Relaxed crystal structures

ThP2N4 (C2), relaxed in r2SCAN:
{"group": "C2", "cell": {"a": 8.86, "b": 6.096, "c": 7.423, "beta": 121.46}, "sites": [["Th", "2a", 0, 0, 0], ["Th", "2b", 0, 0.2582, 0.5], ["P", "4c", 0.0937, 0.6694, 0.3947], ["P", "4c", 0.2437, 0.392, 0.1978], ["N", "4c", 0.0338, 0.9025, 0.7007], ["N", "4c", 0.1504, 0.3032, 0.9668], ["N", "4c", 0.1901, 0.6456, 0.2482], ["N", "4c", 0.2244, 0.2297, 0.3668]]}

LaCoN3 (C2/m), relaxed in r2SCAN:
{"group": "C2/m", "cell": {"a": 10.707, "b": 4.047, "c": 7.445, "beta": 103.04}, "sites": [["La", "4i", 0.1645, 0, 0.2996], ["Co", "4i", 0.4587, 0, 0.3457], ["N", "4i", 0.3506, 0, 0.9617], ["N", "4i", 0.3669, 0, 0.5266], ["N", "4i", 0.3943, 0, 0.1207]]}

LaCoN3 (P21/m), relaxed in r2SCAN:
{"group": "P2_1/m", "cell": {"a": 3.841, "b": 7.423, "c": 4.633, "beta": 95.9}, "sites": [["La", "2e", 0.4659, 0.25, 0.5798], ["Co", "2a", 0, 0, 0], ["N", "2e", 0.0117, 0.25, 0.9349], ["N", "4f", 0.0819, 0.5444, 0.6052]]}
